Relaxed crystal structures

Zn3Be3Se4S2 (I-42d), relaxed in r2SCAN:
{"group": "I-42d", "cell": {"a": 5.342, "c": 31.529}, "sites": [["Be", "4a", 0, 0, 0], ["Be", "8c", 0, 0, 0.3367], ["Zn", "4b", 0, 0, 0.5], ["Zn", "8c", 0, 0, 0.164], ["S", "8d", 0.2838, 0.25, 0.125], ["Se", "16e", 0.25, 0.7818, 0.0431]]}

Zn3Be3Se4S2 (P1), relaxed in r2SCAN:
{"group": "P1", "cell": {"a": 6.524, "b": 6.504, "c": 6.141, "alpha": 90.2, "beta": 89.9, "gamma": 120.28}, "sites": [["Zn", "1a", 0, 0, 0], ["Zn", "1a", 0.3587, 0.3533, 0.5029], ["Zn", "1a", 0.0299, 0.6614, 0.503], ["Be", "1a", 0.664, -0.0118, 0.5157], ["Be", "1a", 0.3714, 0.6875, 0.0172], ["Be", "1a", 0.6839, 0.3136, 0.0006], ["S", "1a", 0.6572, -0.0031, 0.8684], ["S", "1a", 0.3767, 0.694, 0.3655], ["Se", "1a", 0.9919, -0.0004, 0.3974], ["Se", "1a", 0.3762, 0.3594, 0.8985], ["Se", "1a", 0.0229, 0.6444, 0.8986], ["Se", "1a", 0.6823, 0.3078, 0.366]]}

Zn3Be3Se4S2 (Cm), relaxed in r2SCAN:
{"group": "Cm", "cell": {"a": 6.514, "b": 11.243, "c": 6.145, "beta": 90.15}, "sites": [["Zn", "2a", 0, 0, 0], ["Zn", "4b", 0.1827, 0.1758, 0.5007], ["Be", "2a", 0.654, 0, 0.4942], ["Be", "4b", 0.0108, 0.3373, 0.0192], ["Se", "2a", 0.6464, 0, 0.8659], ["Se", "2a", 0.9847, 0, 0.3959], ["Se", "4b", 0.1876, 0.1798, 0.8979], ["S", "4b", 0.0165, 0.3451, 0.3646]]}

Zn3Be2SiP2Se4 (Cm), relaxed in r2SCAN:
{"group": "Cm", "cell": {"a": 6.599, "b": 11.459, "c": 6.252, "beta": 90.1}, "sites": [["Zn", "2a", 0, 0, 0], ["Zn", "4b", 0.1795, 0.1823, 0.5017], ["Si", "2a", 0.6409, 0, 0.4837], ["Be", "4b", -0.0028, 0.3336, 0.0142], ["Se", "2a", 0.6407, 0, 0.8671], ["Se", "2a", 0.9836, 0, 0.3965], ["Se", "4b", 0.175, 0.1785, 0.8952], ["P", "4b", 0.0022, 0.3397, 0.3603]]}

Zn3RuSe8 (R-3), relaxed in r2SCAN:
{"group": "R-3", "cell": {"a": 8.755, "c": 10.88}, "sites": [["Ru", "3a", 0, 0, 0], ["Zn", "9e", 0.5, 0, 0], ["Se", "6c", 0, 0, 0.3914], ["Se", "18f", 0.23, 0.9807, 0.8752]]}

Zn7Be7Se10S4 (Cc), relaxed in r2SCAN:
{"group": "Cc", "cell": {"a": 7.573, "b": 7.571, "c": 37.087, "beta": 96.2}, "sites": [["Be", "4a", 0, 0.8885, 0], ["Be", "4a", 0.2786, 0.1203, 0.0696], ["Be", "4a", 0.5744, 0.8782, 0.1436], ["Be", "4a", 0.3493, 0.617, 0.213], ["Be", "4a", 0.1465, 0.8749, 0.287], ["Be", "4a", 0.4215, 0.1133, 0.3564], ["Be", "4a", 0.7195, 0.873, 0.4304], ["Zn", "4a", 0.4861, 0.8748, 0], ["Zn", "4a", 0.2757, 0.6392, 0.0699], ["Zn", "4a", 0.0565, 0.8794, 0.1432], ["Zn", "4a", 0.3495, 0.1343, 0.2133], ["Zn", "4a", 0.629, 0.8751, 0.2866], ["Zn", "4a", 0.4226, 0.6311, 0.3567], ["Zn", "4a", 0.2002, 0.8702, 0.4301], ["S", "4a", 0.2443, 0.8974, 0.0346], ["S", "4a", 0.8165, 0.893, 0.1783], ["S", "4a", 0.3889, 0.8896, 0.3217], ["S", "4a", 0.9612, 0.886, 0.4653], ["Se", "4a", 0.2771, 0.3647, 0.0351], ["Se", "4a", 0.5628, 0.6442, 0.1064], ["Se", "4a", 0.5313, 0.1123, 0.1068], ["Se", "4a", 0.3488, 0.8607, 0.1783], ["Se", "4a", 0.1353, 0.6405, 0.25], ["Se", "4a", 0.6035, 0.6086, 0.25], ["Se", "4a", 0.4212, 0.3572, 0.3217], ["Se", "4a", 0.7079, 0.6368, 0.3936], ["Se", "4a", 0.676, 0.105, 0.3932], ["Se", "4a", 0.4934, 0.8535, 0.4648]]}

Zn7Be7Se10S4 (P3), relaxed in r2SCAN:
{"group": "P3", "cell": {"a": 9.944, "c": 6.181}, "sites": [["Be", "1a", 0, 0, 0.01], ["Be", "3d", 0.1475, 0.4443, 0.0233], ["Be", "3d", 0.4745, 0.0901, 0.5038], ["Zn", "3d", 0.4211, 0.2771, 1.0069], ["Zn", "1b", "1/3", "2/3", 0.5226], ["Zn", "3d", 0.1855, 0.2526, 0.5073], ["S", "3d", 0.1283, 0.4381, 0.3699], ["S", "1b", "1/3", "2/3", 0.9105], ["Se", "1a", 0, 0, 0.3668], ["Se", "3d", 0.437, 0.2863, 0.3994], ["Se", "3d", 0.1708, 0.2424, 0.9006], ["Se", "3d", 0.4687, 0.0767, 0.8674]]}

Zn7Be7Se10S4 (Fdd2), relaxed in r2SCAN:
{"group": "Fdd2", "cell": {"a": 7.571, "b": 53.013, "c": 10.536}, "sites": [["Be", "8a", 0, 0, 0], ["Be", "16b", 0.4996, 0.0718, -0.011], ["Be", "16b", -0.0018, 0.1443, 0.0024], ["Be", "16b", 0.501, 0.2127, 0.0024], ["Zn", "8a", 0, 0, 0.5027], ["Zn", "16b", 0.4995, 0.0718, 0.4899], ["Zn", "16b", -0.0008, 0.1442, 0.5016], ["Zn", "16b", 0.4994, 0.213, 0.5013], ["Se", "16b", 0.9841, 0.0343, 0.1229], ["Se", "16b", 0.4831, 0.1049, 0.1225], ["S", "16b", 0.9825, 0.1761, 0.1231], ["Se", "16b", 0.4849, 0.2477, 0.1233], ["S", "16b", 0.9834, 0.3191, 0.1236], ["Se", "16b", 0.4854, 0.3907, 0.1231], ["Se", "16b", 0.9839, 0.4611, 0.1235]]}
